Relaxed point defects in Ba3TiO5 (P4/ncc)

Each is one defect in a periodic cell, named by the atoms that it adds and removes. Nearby atoms may have rearranged, and its site needn't be the most stable one. Unless it was free, the lattice is the bulk crystal's, which may come from another functional.

One O vacancy (Ba24O39Ti8, charge +2), loosely relaxed in r2SCAN:
71
Lattice="7.3529 7.3529 0 -7.3529 7.3529 0 0 0 11.9108" pbc="T T T"
Ti -1.791 1.811 0.027
Ti 1.816 5.466 0.025
Ti -5.491 5.559 0.025
Ti -1.887 9.217 0.027
O 0.891 6.584 1.127
O 4.442 8.237 1.124
O -0.77 10.144 1.129
O 2.786 11.793 1.126
O -0.618 2.626 1.17
O 2.629 4.288 1.164
O -6.298 6.741 1.165
O -3.07 8.408 1.164
O -1.836 5.514 2.729
O 5.514 5.516 2.734
Ba 0.382 4.307 2.959
Ba -4.054 6.72 2.958
Ba 3.102 6.839 2.973
Ba 6.727 7.728 2.958
Ba -0.51 7.926 2.972
Ba 4.189 10.457 2.972
Ba -3.045 10.652 2.961
Ba 0.571 11.543 2.974
O 1.839 9.192 3.198
O -0.725 2.737 4.776
O 2.741 4.405 4.779
O -4.404 4.576 4.829
O 0.733 6.455 4.827
O -6.414 6.625 4.778
O 4.578 8.08 4.828
O -2.943 8.287 4.773
O -0.898 10.302 4.832
Ti -1.791 1.795 5.924
Ti 1.798 5.471 5.925
Ti -5.472 5.559 5.926
Ti -1.881 9.231 5.925
Ba 1.838 9.19 5.915
Ba -1.837 5.514 6.096
Ba -1.835 12.866 6.092
Ba 1.84 1.839 6.25
O 2.821 6.522 7.013
O -0.83 8.206 7.01
O 4.51 10.172 7.008
O 0.859 11.858 7.01
O -0.792 0.816 7.078
O 0.813 4.475 7.077
O -4.495 6.558 7.081
O -2.884 10.205 7.08
O -1.838 5.514 8.772
O 5.514 5.513 8.766
Ba -0.568 3.152 8.931
Ba -4.186 4.187 8.93
Ba 3.154 4.237 8.929
Ba 0.512 6.841 8.932
Ba -3.108 7.879 8.932
Ba 4.191 7.871 8.93
Ba -0.514 10.511 8.929
Ba 0.522 14.137 8.931
O 1.836 1.836 8.964
O 1.839 9.191 9.154
O 0.728 4.564 10.788
O -4.405 6.458 10.784
O 6.466 8.081 10.788
O -2.782 10.303 10.783
O -2.712 2.956 10.855
O 2.96 6.386 10.85
O -0.963 8.069 10.861
O 0.714 11.993 10.854
Ba 1.839 1.839 11.678
Ba -1.838 5.512 11.847
Ba 1.839 9.188 11.862
Ba -1.838 12.865 11.856

One O vacancy (Ba24O39Ti8, charge +1, atomic moments summing to 0.3 μB), relaxed in r2SCAN:
71
Lattice="7.3529 7.3529 0 -7.3529 7.3529 0 0 0 11.9108" pbc="T T T"
Ti -1.821 1.833 0.009
Ti -5.51 5.529 0.009
Ti 1.834 5.497 0.009
Ti -1.854 9.195 0.009
O -0.684 2.712 1.128
O 2.714 4.362 1.128
O 0.91 6.605 1.121
O -6.389 6.664 1.129
O -2.99 8.315 1.126
O 4.425 8.261 1.122
O -0.749 10.121 1.123
O 2.77 11.776 1.12
O -1.837 5.514 2.711
O -1.837 12.866 2.713
Ba 0.435 4.276 2.966
Ba -4.109 6.752 2.965
Ba 3.128 6.835 2.975
Ba 6.757 7.784 2.966
Ba -0.513 7.899 2.975
Ba 4.19 10.482 2.976
Ba -3.079 10.596 2.966
Ba 0.55 11.545 2.976
O 1.839 9.19 3.229
O -0.86 2.891 4.821
O 2.892 4.538 4.82
O -4.399 4.593 4.836
O 0.724 6.436 4.837
O -2.814 8.138 4.818
O 4.596 8.075 4.835
O -0.917 10.306 4.837
O 0.786 13.844 4.82
Ti -1.824 1.827 5.942
Ti -5.504 5.528 5.941
Ti 1.829 5.501 5.942
Ti -1.851 9.2 5.941
Ba 1.839 9.19 5.931
Ba -1.838 5.514 6.027
Ba -1.837 12.867 6.026
Ba 1.838 1.838 6.185
O 2.78 6.596 7.043
O -0.757 8.249 7.044
O 4.433 10.13 7.044
O 0.898 11.786 7.043
O -0.746 0.896 7.073
O 0.898 4.422 7.072
O -4.572 6.606 7.071
O -2.93 10.13 7.072
O -1.838 5.513 8.705
O -1.838 12.866 8.703
Ba -0.544 3.165 8.933
Ba 3.165 4.223 8.933
Ba 0.525 6.836 8.929
Ba -3.13 7.863 8.933
Ba 4.192 7.875 8.928
Ba -0.513 10.505 8.927
Ba 3.152 11.544 8.928
Ba 0.512 14.157 8.933
O -5.514 9.19 9.035
O 1.839 9.19 9.178
O -2.744 2.955 10.82
O 0.735 4.581 10.795
O -4.412 6.447 10.794
O 2.959 6.419 10.821
O -0.929 8.073 10.821
O 6.449 8.088 10.794
O -2.771 10.291 10.792
O 0.719 11.96 10.822
Ba -5.514 9.189 11.766
Ba -1.838 5.514 11.891
Ba 1.839 9.19 11.864
Ba -1.837 12.866 11.892

One Ba vacancy (Ba23O40Ti8, charge -2), relaxed in r2SCAN:
71
Lattice="7.3529 7.3529 0 -7.3529 7.3529 0 0 0 11.9108" pbc="T T T"
Ba 1.81 1.844 0.027
Ti -1.844 1.853 0.003
Ti 1.855 12.831 0
Ba -1.729 5.606 0.091
Ba 1.71 9.126 0.071
Ba -1.819 12.851 0.079
O 0.975 6.589 1.021
O -3.099 8.388 1.016
O -0.821 10.308 1.004
O -0.703 2.706 1.139
O 2.747 4.325 1.097
O -6.38 6.635 1.102
O 4.325 8.32 1.069
O 2.627 11.617 1.104
O -1.931 5.397 2.612
O 5.478 5.559 2.708
Ba -0.488 0.489 2.976
Ba -3.135 3.138 2.978
Ba 0.458 4.343 2.976
Ba -4.06 6.863 2.956
Ba 3.014 6.892 2.979
Ba -3.112 10.466 2.976
Ba 0.492 11.417 2.999
O 1.794 1.879 3.248
O 1.961 9.285 3.342
O -4.265 4.73 4.849
O 4.653 8.057 4.813
O -0.966 3.033 4.887
O 3.03 4.613 4.856
O 0.763 6.38 4.935
O -1.03 10.452 4.939
O 0.72 13.741 4.854
O -2.954 8.177 4.951
Ba 5.513 5.544 5.925
Ba -1.773 5.645 5.882
Ba 1.743 9.084 5.866
Ba -5.497 9.174 5.878
Ti -5.477 5.503 5.954
Ti 1.894 5.47 5.989
Ti -1.875 9.219 5.961
Ti 5.501 9.199 5.951
O -0.706 0.944 7.045
O -0.741 8.259 7.034
O 1.024 11.646 7.022
O 1.014 4.315 7.089
O -4.669 6.633 7.136
O 2.767 6.62 7.109
O 4.331 9.997 7.091
O -2.93 10.08 7.162
O -1.805 5.517 8.561
O -1.798 12.875 8.609
Ba -0.502 3.158 8.913
Ba -4.173 4.174 8.932
Ba 3.168 4.187 8.933
Ba -6.839 6.841 8.933
Ba 0.515 6.84 8.933
Ba -0.505 10.518 8.911
Ba -3.165 7.862 8.954
Ba 4.195 7.86 8.952
O -5.519 9.152 9.258
O 1.835 9.16 9.304
O -2.722 10.284 10.701
O 0.721 12.027 10.73
O -2.644 3.018 10.77
O 0.736 4.585 10.757
O -4.287 6.328 10.843
O 3.038 6.343 10.777
O -0.906 8.091 10.834
O 6.414 8.06 10.824
Ti 1.885 5.46 11.877
Ti -1.864 9.229 11.905

One Ba vacancy (Ba23O40Ti8, charge -1, atomic moments summing to 0.8 μB), relaxed in r2SCAN:
71
Lattice="7.3529 7.3529 0 -7.3529 7.3529 0 0 0 11.9108" pbc="T T T"
Ti -1.848 1.866 0.014
Ba 1.719 9.121 0.031
Ti -1.853 9.208 0.003
Ba -1.817 12.841 0.032
Ti 1.847 12.842 0.001
O 0.958 6.574 1.043
O -3.076 8.352 1.034
O -0.814 10.297 1.01
O -0.714 2.734 1.146
O 2.754 4.336 1.112
O -6.396 6.634 1.113
O 4.326 8.341 1.094
O 2.612 11.634 1.118
O -1.937 5.312 2.661
O 5.495 5.553 2.711
Ba -0.528 0.531 2.976
Ba -3.201 3.201 2.978
Ba 0.536 4.261 2.992
Ba 3.095 6.818 2.963
Ba -4.154 6.916 2.97
Ba -3.081 10.439 2.977
Ba 0.437 11.509 2.986
O 1.804 1.861 3.246
O 2.044 9.291 3.294
O 3.018 4.602 4.843
O -4.281 4.743 4.836
O 4.625 8.069 4.807
O 0.721 13.754 4.842
O -0.986 3.033 4.863
O 0.777 6.395 4.914
O -2.944 8.169 4.945
O -0.996 10.428 4.921
Ba -1.769 5.637 5.921
Ba -5.486 9.173 5.926
Ti 5.49 9.204 5.94
Ti -5.488 5.509 5.953
Ti 1.892 5.477 5.979
Ba 5.51 5.541 5.961
Ba 1.773 9.085 5.97
Ti -1.854 9.208 5.952
O -0.719 0.944 7.032
O -0.725 8.245 7.029
O 1.013 11.65 7.018
O 0.992 4.334 7.077
O -4.67 6.628 7.136
O 2.771 6.622 7.102
O 4.325 10.009 7.082
O -2.906 10.085 7.147
O -1.804 5.518 8.618
O -1.803 12.875 8.643
Ba -0.504 3.144 8.909
Ba -4.179 4.182 8.932
Ba 3.166 4.188 8.933
Ba -6.844 6.848 8.933
Ba 0.524 6.832 8.933
Ba -3.161 7.874 8.949
Ba -0.517 10.513 8.916
Ba 4.208 7.862 8.957
O -5.519 9.158 9.222
O 1.835 9.16 9.245
O -2.729 10.261 10.717
O 0.726 12.026 10.729
O -2.656 3.026 10.781
O 0.733 4.583 10.762
O -4.293 6.339 10.847
O 3.019 6.365 10.789
O -0.892 8.077 10.838
O 6.413 8.072 10.835
Ba 1.813 1.846 11.902
Ti 1.877 5.462 11.887
Ba -1.73 5.579 11.897

One Ti vacancy (Ba24O40Ti7, charge -4), loosely relaxed in r2SCAN:
71
Lattice="7.3529 7.3529 0 -7.3529 7.3529 0 0 0 11.9108" pbc="T T T"
Ti -1.838 1.838 0
Ti -5.514 5.514 0.027
Ba -1.841 6.054 0.074
Ba -1.835 12.331 0.072
O -0.658 2.62 1.149
O 2.778 4.422 1.11
O -6.404 6.605 1.148
O 0.898 6.608 1.107
O 4.333 8.41 1.149
O 2.728 11.774 1.147
O -2.99 8.066 1.377
O -0.687 10.313 1.38
O -1.799 5.459 2.796
O 5.477 5.571 2.793
Ba -3.157 3.171 2.916
Ba 0.528 4.158 2.923
Ba 3.149 6.871 2.923
Ba 6.834 7.858 2.915
Ba -0.6 7.959 2.88
Ba -3.073 10.425 2.879
Ba -4.235 6.822 3.039
Ba 0.559 11.561 3.038
O 1.818 1.825 3.364
O 1.859 9.204 3.365
O -0.961 2.973 4.84
O 2.961 4.605 4.795
O 0.718 6.424 4.794
O 4.64 8.055 4.839
O -4.384 4.573 4.94
O -2.721 8.046 4.863
O -0.954 10.337 4.865
O 0.708 13.81 4.94
Ba -1.811 5.499 5.924
Ti 1.839 5.514 5.891
Ba 5.49 5.531 5.926
Ti -1.838 1.838 5.955
Ti -5.514 5.515 6.019
Ba -5.531 9.165 5.984
Ti -1.838 9.191 5.955
Ba 1.855 9.217 5.986
O 0.897 4.383 6.968
O 2.78 6.645 6.97
O -0.693 8.306 7.045
O -2.983 10.073 7.047
O -0.704 0.961 7.072
O -4.605 6.638 7.115
O 4.38 10.066 7.071
O 0.928 11.746 7.114
O -1.824 5.494 8.546
O 5.502 5.535 8.546
Ba 3.146 4.234 8.871
Ba 0.533 6.795 8.871
Ba -0.505 3.157 8.995
Ba -4.158 4.205 8.987
Ba 4.182 7.872 8.995
Ba -3.072 7.954 9.03
Ba -0.605 10.427 9.03
Ba 0.483 14.177 8.988
O 1.781 1.799 9.117
O 1.895 9.231 9.116
O -0.715 8.042 10.53
O -2.962 10.342 10.533
O -2.62 3.016 10.759
O 0.748 4.625 10.762
O 2.934 6.403 10.765
O -4.421 6.454 10.802
O 6.296 8.007 10.765
O 0.745 11.926 10.804
Ba -4.977 9.193 11.837
Ba 1.301 9.19 11.837
Ti 1.839 5.515 11.884

One Ti vacancy (Ba24O40Ti7, charge -3, atomic moments summing to 0.9 μB), loosely relaxed in r2SCAN:
71
Lattice="7.3529 7.3529 0 -7.3529 7.3529 0 0 0 11.9108" pbc="T T T"
Ti -1.838 1.838 0
Ti -5.515 5.514 0.035
Ba -1.823 5.978 0.056
Ba -1.853 12.407 0.053
O -0.661 2.633 1.145
O 2.782 4.417 1.094
O 0.893 6.612 1.092
O 4.335 8.398 1.146
O -6.401 6.609 1.155
O 2.725 11.77 1.153
O -2.932 8.113 1.377
O -0.744 10.268 1.379
O -1.806 5.469 2.768
O 5.484 5.56 2.766
Ba -3.154 3.166 2.92
Ba 0.528 4.158 2.927
Ba 3.15 6.871 2.927
Ba -0.579 7.938 2.906
Ba 6.832 7.863 2.92
Ba -3.095 10.444 2.905
Ba -4.223 6.828 3.036
Ba 0.548 11.555 3.036
O -5.52 9.174 3.338
O 1.844 9.208 3.339
O -0.95 2.97 4.841
O 2.963 4.611 4.802
O 0.716 6.419 4.802
O 4.629 8.059 4.841
O -4.389 4.585 4.912
O -2.715 8.041 4.86
O -0.96 10.342 4.862
O 0.714 13.798 4.911
Ba -1.815 5.498 5.936
Ti 1.839 5.514 5.901
Ba 5.493 5.531 5.938
Ti -1.837 1.838 5.954
Ti -5.514 5.515 6.008
Ba -5.531 9.167 5.981
Ti -1.838 9.191 5.955
Ba 1.855 9.214 5.983
O 0.906 4.386 6.99
O 2.77 6.642 6.992
O -0.688 8.313 7.048
O -2.988 10.067 7.049
O -0.707 0.949 7.067
O -4.609 6.639 7.106
O 4.384 10.078 7.066
O 0.933 11.745 7.106
O -1.821 5.508 8.573
O 5.5 5.521 8.573
Ba 3.147 4.224 8.872
Ba 0.531 6.805 8.872
Ba -0.51 3.156 8.988
Ba -4.159 4.205 8.984
Ba -3.086 7.94 9.015
Ba 4.188 7.874 8.989
Ba -0.591 10.442 9.015
Ba 0.484 14.177 8.986
O 1.786 1.806 9.137
O 1.89 9.224 9.135
O -0.743 8.081 10.534
O -2.933 10.302 10.535
O -2.632 3.014 10.764
O 0.743 4.627 10.76
O 2.937 6.402 10.763
O -4.414 6.459 10.825
O 6.308 8.007 10.77
O 0.738 11.92 10.825
Ba -5.05 9.189 11.841
Ba 1.376 9.193 11.841
Ti 1.839 5.514 11.88

One interstitial O atom (Ba24O41Ti8, charge -2), loosely relaxed in r2SCAN:
73
Lattice="7.3529 7.3529 0 -7.3529 7.3529 0 0 0 11.9108" pbc="T T T"
Ti -5.486 5.498 0.007
Ti 1.919 5.576 0.004
Ti 5.462 9.116 0
Ba -1.859 12.684 0.044
Ti -1.965 9.025 0.141
O -1.897 7.373 1.046
O -0.831 2.784 1.098
O 1.048 6.744 1.058
O 4.299 8.296 1.106
O -3.612 9.124 1.056
O 2.836 11.725 1.056
O 2.849 4.62 1.208
O -6.343 6.592 1.175
O -0.871 10.074 1.199
Ba -3.945 7.031 2.665
O -1.777 12.913 2.727
Ba -0.449 0.519 2.989
Ba -3.145 3.155 2.987
Ba 0.532 4.18 3.019
Ba 3.181 6.853 2.991
Ba -0.42 7.856 3.011
Ba -3.129 10.581 3.039
Ba 0.559 11.575 2.978
O -1.802 5.369 3.269
O 1.86 9.224 3.268
O 1.769 1.877 3.416
O 4.653 8.104 4.811
O -2.716 8.16 4.791
O 2.834 11.86 4.827
O 3.049 4.673 4.925
O 0.788 6.407 4.857
O -0.838 10.365 4.926
O 0.647 13.782 4.926
O -0.799 2.909 4.956
Ba -1.864 5.544 5.849
Ti -5.509 5.522 5.947
Ba 1.841 9.256 5.938
Ti -1.816 1.828 5.975
Ti 1.892 5.554 6.003
Ba -5.468 9.16 5.966
Ti -1.799 9.209 5.953
Ba -1.788 12.881 6.014
O -4.487 6.608 6.998
O -0.709 8.228 7.031
O 4.409 10.146 7.035
O -0.789 0.879 7.142
O 0.991 4.437 7.125
O 2.77 6.736 7.064
O -2.923 10.091 7.07
O 0.965 11.812 7.139
O -1.821 12.873 8.667
Ba -0.5 3.165 8.852
O -1.798 5.478 8.9
Ba 0.536 6.86 8.948
Ba 4.225 7.881 8.94
Ba 3.161 11.542 8.917
Ba 0.525 14.132 8.943
Ba 3.214 4.183 8.96
Ba -3.127 7.898 8.981
Ba -0.553 10.465 9
O 1.785 1.803 9.084
O 1.876 9.21 9.162
O -0.87 8.251 10.605
O -2.733 2.803 10.68
O -4.445 6.402 10.736
O 3.013 6.418 10.738
O -2.716 10.226 10.665
O 0.829 4.541 10.84
O 6.437 7.954 10.903
O 0.704 11.907 10.882
Ba -1.704 5.351 11.666
Ba 1.657 1.976 11.751
Ba 1.707 9.2 11.854

One interstitial O atom (Ba24O41Ti8, charge -1, atomic moments summing to 0.9 μB), loosely relaxed in r2SCAN:
73
Lattice="7.3529 7.3529 0 -7.3529 7.3529 0 0 0 11.9108" pbc="T T T"
Ti -5.484 5.507 0.004
Ti 1.891 5.541 0.005
Ti -1.876 9.123 0.039
Ti 5.475 9.137 -0.001
Ba -1.832 12.774 0.046
O -3.542 8.943 1.039
O -0.828 2.799 1.1
O 0.951 6.67 1.061
O -2.106 7.46 1.068
O 4.339 8.262 1.098
O 2.839 11.742 1.066
O 2.826 4.538 1.181
O -6.375 6.594 1.158
O -0.814 10.097 1.152
O -1.79 12.897 2.74
Ba -4.058 6.93 2.833
Ba -0.47 0.524 2.992
Ba -3.141 3.149 2.986
Ba 0.537 4.185 3.011
Ba 3.176 6.838 2.989
Ba -0.446 7.859 3.019
Ba -3.129 10.558 3.039
Ba 0.553 11.566 2.976
O -1.796 5.4 3.248
O 1.858 9.209 3.239
O 1.797 1.865 3.379
O -4.497 4.539 4.807
O 0.81 6.432 4.848
O 4.632 8.106 4.816
O -2.732 8.155 4.811
O -0.801 2.9 4.935
O 3.037 4.639 4.922
O -0.848 10.341 4.912
O 0.686 13.799 4.902
Ti -5.501 5.524 5.945
Ba -1.834 5.524 5.861
Ba 1.854 9.236 5.919
Ti -1.816 1.829 5.97
Ti 1.895 5.549 5.995
Ba -5.479 9.178 5.951
Ti -1.804 9.203 5.964
Ba -1.79 12.884 6.008
O -4.49 6.605 7.012
O -0.714 8.217 7.04
O 4.423 10.161 7.029
O -0.78 0.884 7.131
O 0.967 4.452 7.116
O 2.786 6.707 7.071
O -2.911 10.095 7.093
O 0.958 11.805 7.115
O -1.817 12.88 8.678
Ba -0.502 3.16 8.864
Ba 0.555 6.851 8.939
Ba 4.228 7.884 8.94
Ba 3.159 11.544 8.914
Ba 0.533 14.141 8.935
Ba 3.21 4.202 8.954
O -1.797 5.494 8.95
Ba -3.133 7.88 8.959
Ba -0.528 10.491 8.964
O 1.819 1.819 9.115
O 1.876 9.207 9.155
O -2.751 2.838 10.714
O -4.446 6.418 10.737
O -0.83 8.258 10.666
O -2.668 10.315 10.735
O 0.817 4.523 10.829
O 2.977 6.434 10.765
O 6.466 8.013 10.876
O 0.723 11.913 10.862
Ba -1.742 5.362 11.691
Ba 1.641 1.923 11.759
Ba 1.77 9.193 11.857

One interstitial Ba atom (Ba25O40Ti8, charge +2), loosely relaxed in r2SCAN:
73
Lattice="7.3529 7.3529 0 -7.3529 7.3529 0 0 0 11.9108" pbc="T T T"
Ba 1.73 1.789 0.08
Ti 2.037 5.645 0.053
Ba 5.544 5.58 0.182
O -3.119 8.53 0.746
Ba -0.826 7.034 0.775
O -0.866 2.704 0.926
O 2.642 11.584 0.976
O 2.815 4.409 1.115
O 1.552 6.968 1.232
O 4.52 8.03 1.227
O 0.838 13.854 1.216
O -0.759 10.021 1.254
O -1.916 5.517 2.319
Ba 0.494 4.151 2.827
Ba -4.162 6.9 2.873
O -1.809 12.828 2.924
Ba -0.523 0.544 3.029
Ba -3.156 10.487 2.988
Ba 4.18 10.507 3.007
O 1.793 1.862 3.094
Ba 0.534 11.604 3.054
Ba 3.26 6.806 3.197
Ba -0.21 8.157 3.634
O 1.932 9.303 3.576
O 0.723 6.129 4.695
O -0.899 3.025 4.757
O -4.207 4.809 4.786
O -6.516 6.543 4.824
O -2.871 8.218 4.772
O 2.985 4.405 5.045
O 4.712 8.117 4.984
O -0.992 10.355 4.991
Ti -5.389 5.618 5.905
Ba -5.462 9.193 5.856
Ba -1.771 12.881 5.85
Ti -1.707 1.951 5.98
Ti 1.798 5.417 5.98
Ti -1.93 9.164 6.015
Ba -1.814 5.493 6.122
Ba 2.039 9.258 6.192
O -0.733 8.052 6.818
O 2.648 6.655 6.996
O 1.074 11.784 6.962
O -0.536 1.137 7.106
O -2.827 2.889 7.073
O -4.517 6.672 7.101
O 0.817 4.452 7.171
O -2.953 9.923 7.286
O 5.582 5.586 8.422
Ba 3.212 4.264 8.841
Ba 4.254 7.811 8.799
Ba -0.568 10.605 8.774
Ba 3.058 11.538 8.81
Ba -6.825 6.834 8.872
Ba 0.479 6.868 8.912
Ba -0.435 3.136 9.009
O -1.918 5.456 8.959
O 1.813 9.205 8.978
Ba -3.25 7.869 9.086
O 1.851 1.972 9.408
O 3.007 6.383 10.628
O -0.954 8.546 10.575
O 4.376 9.828 10.7
O -4.563 6.31 10.795
O 6.476 7.873 10.825
O -2.638 10.821 10.773
O 0.569 11.877 10.8
O 0.444 5.125 11.236
Ba -2.402 4.725 11.552
Ba 1.866 9.277 11.658
Ti -1.898 9.575 11.787
Ti 5.458 8.915 11.886
Ti 1.665 12.787 11.907

One interstitial Ti atom (Ba24O40Ti9, charge +4), loosely relaxed in r2SCAN:
73
Lattice="7.3529 7.3529 0 -7.3529 7.3529 0 0 0 11.9108" pbc="T T T"
Ti -1.486 1.771 0.056
Ti 1.8 5.15 0.055
Ti -5.459 5.855 0.054
Ba 1.953 9.101 0.089
Ti -2.196 9.22 0.055
O -4.543 4.734 1.13
O 0.902 6.275 1.137
O 4.729 8.223 1.128
O -1.095 10.148 1.136
O -0.043 2.33 1.198
O 2.35 3.701 1.194
O -6.022 7.295 1.2
O -3.639 8.664 1.199
Ti -5.513 9.175 1.637
O -1.829 5.499 2.674
O -1.843 12.857 2.68
O 1.846 9.181 2.801
Ba 3.118 6.838 2.925
Ba -0.484 7.903 2.891
Ba 4.18 10.459 2.914
Ba 0.565 11.502 2.883
Ba 0.372 4.351 3.204
Ba -4.034 6.653 3.202
Ba 6.673 7.701 3.204
Ba -2.988 10.647 3.206
O -5.511 9.178 3.364
O -1.052 2.906 4.842
O 2.929 4.732 4.846
O 0.808 6.653 4.812
O -2.583 8.079 4.834
O 4.369 8.151 4.813
O -0.687 10.223 4.816
O 2.895 11.71 4.825
O 0.753 13.61 4.828
Ba 1.842 9.182 5.945
Ti 1.82 5.655 5.959
Ba -5.512 9.175 6.045
Ti -1.68 9.196 5.955
Ti 5.371 9.159 5.958
Ti 1.863 12.706 5.956
Ba -1.834 5.501 6.055
Ba -1.82 12.838 6.052
O 0.778 4.537 6.933
O -4.467 6.492 6.924
O 6.485 8.111 6.93
O -2.82 10.222 6.92
O 2.719 6.646 7.203
O -0.687 8.306 7.206
O 4.384 10.06 7.203
O 0.968 11.713 7.203
O 1.83 1.833 8.529
Ba -0.644 3.21 8.74
Ba 3.227 4.305 8.734
O -1.838 5.503 8.722
Ba -3.029 7.802 8.738
O -1.831 12.845 8.718
Ba 0.464 14.043 8.742
Ba 4.194 7.859 9.043
Ba 0.53 6.84 9.065
Ba -0.483 10.487 9.083
Ba 3.157 11.515 9.065
O 1.853 9.177 9.437
O 0.744 4.451 10.679
O -4.417 6.562 10.67
O 6.568 8.073 10.679
O -2.902 10.258 10.664
Ba -5.517 9.177 10.819
O -2.459 2.988 11.042
O 3.015 6.132 11.043
O 0.664 12.252 11.042
O -1.224 7.994 11.052
Ba -1.839 5.5 11.867
Ba -1.836 12.844 11.869

One interstitial Ti atom (Ba24O40Ti9, charge +3, atomic moments summing to 0.9 μB), loosely relaxed in r2SCAN:
73
Lattice="7.3529 7.3529 0 -7.3529 7.3529 0 0 0 11.9108" pbc="T T T"
Ti -1.518 1.78 0.051
Ti 1.803 5.183 0.054
Ti -5.469 5.824 0.05
Ba 1.946 9.11 0.121
Ti -2.161 9.216 0.053
O -4.538 4.691 1.117
O 0.892 6.32 1.128
O 4.688 8.214 1.113
O -1.046 10.154 1.128
O -0.149 2.377 1.196
O 2.398 3.806 1.191
O -6.069 7.194 1.195
O -3.535 8.616 1.192
Ti -5.514 9.175 1.7
O -1.829 5.499 2.679
O -1.84 12.854 2.685
Ba 3.122 6.83 2.918
Ba -0.495 7.906 2.887
O 1.846 9.177 2.852
Ba 4.188 10.454 2.906
Ba 0.574 11.513 2.878
Ba 0.389 4.333 3.163
Ba -4.055 6.665 3.163
Ba 6.686 7.719 3.163
Ba -3.003 10.626 3.165
O -5.508 9.177 3.446
O -1.064 2.931 4.845
O 2.953 4.741 4.85
O 0.807 6.645 4.812
O -2.579 8.059 4.838
O 4.377 8.146 4.815
O -0.693 10.222 4.815
O 2.894 11.715 4.824
O 0.73 13.604 4.835
Ba 1.843 9.181 5.938
Ba -1.835 5.501 6.038
Ti 1.824 5.646 5.956
Ti -1.688 9.193 5.951
Ti 5.379 9.162 5.954
Ti 1.86 12.713 5.951
Ba -1.821 12.84 6.036
Ba -5.511 9.178 6.09
O 0.791 4.519 6.933
O -4.475 6.501 6.927
O 6.5 8.126 6.934
O -2.831 10.213 6.923
O 2.717 6.646 7.196
O -0.689 8.303 7.196
O 4.382 10.058 7.196
O 0.967 11.712 7.193
O -5.516 9.183 8.592
O -1.837 5.5 8.699
O -1.832 12.845 8.696
Ba -0.636 3.203 8.759
Ba 3.222 4.3 8.755
Ba -3.034 7.803 8.756
Ba 0.469 14.049 8.76
Ba 4.194 7.855 9.044
Ba 0.526 6.84 9.066
Ba -0.481 10.49 9.082
Ba 3.158 11.517 9.064
O 1.852 9.175 9.446
O 0.763 4.458 10.666
O -4.438 6.553 10.658
O 6.563 8.1 10.661
O -2.889 10.245 10.656
Ba -5.515 9.178 10.913
O -2.494 2.996 11.016
O 3.019 6.163 11.019
O -1.196 7.988 11.022
O 0.653 12.224 11.015
Ba -1.84 5.496 11.865
Ba -1.836 12.85 11.868

O in place of one Ba atom (Ba23O41Ti8, charge -2), loosely relaxed in r2SCAN:
72
Lattice="7.3529 7.3529 0 -7.3529 7.3529 0 0 0 11.9108" pbc="T T T"
Ti 1.804 5.631 0.033
Ti -1.737 9.224 0.033
Ti 5.387 9.174 0.035
Ti 1.853 12.754 0.035
Ba -1.848 5.523 0.096
Ba 5.504 5.516 0.097
O 0.913 6.789 1.117
O 4.225 8.284 1.114
O -0.589 10.122 1.119
O 2.748 11.597 1.115
O -1.032 2.838 1.221
O 2.828 4.7 1.212
O -2.667 8.195 1.21
O 0.832 13.687 1.216
O -1.847 5.519 2.824
O 5.503 5.525 2.823
Ba -0.473 0.536 2.886
Ba 0.522 4.146 2.889
Ba -4.215 6.895 2.887
Ba -3.219 10.506 2.888
Ba 3.131 6.842 3.052
Ba -0.527 7.892 3.054
Ba 4.181 10.5 3.056
Ba 0.523 11.552 3.056
O 1.832 1.842 3.29
O 1.824 9.197 3.396
O -4.435 4.72 4.788
O 0.735 6.327 4.793
O 4.697 8.11 4.787
O -1.05 10.294 4.789
O -0.793 2.951 4.937
O 2.937 4.472 4.933
O -2.893 8.084 4.936
O 0.715 13.924 4.936
Ba 1.831 1.844 5.855
Ti -1.814 1.85 5.971
Ba -1.85 5.522 6.001
Ti 1.833 5.485 5.973
Ba 5.503 5.524 6.001
Ti -5.532 5.557 5.972
Ti -1.886 9.197 5.972
Ba 1.828 9.196 6.003
O 2.8 6.673 6.957
O -0.692 8.237 6.958
O 4.353 10.173 6.955
O 0.859 11.718 6.956
O -0.868 0.899 7.192
O 0.888 4.536 7.194
O -4.586 6.507 7.193
O -2.841 10.138 7.193
O 1.823 1.84 8.423
O -1.847 5.525 8.706
O 5.503 5.518 8.709
Ba -4.204 4.216 8.916
Ba 0.507 6.829 8.918
Ba 4.198 7.875 8.918
Ba -0.542 10.516 8.917
Ba -0.456 3.197 9.089
Ba 3.177 4.129 9.09
Ba -6.879 6.911 9.094
Ba -3.243 7.849 9.094
O 1.832 9.196 9.072
O 1.825 1.844 9.924
O -2.806 2.877 10.725
O 2.852 6.48 10.723
O -0.879 8.174 10.731
O 0.8 11.906 10.729
O 0.569 4.799 10.899
O -4.27 6.235 10.896
O 6.219 7.938 10.902
O -2.568 10.451 10.891
Ba 1.823 9.194 11.812
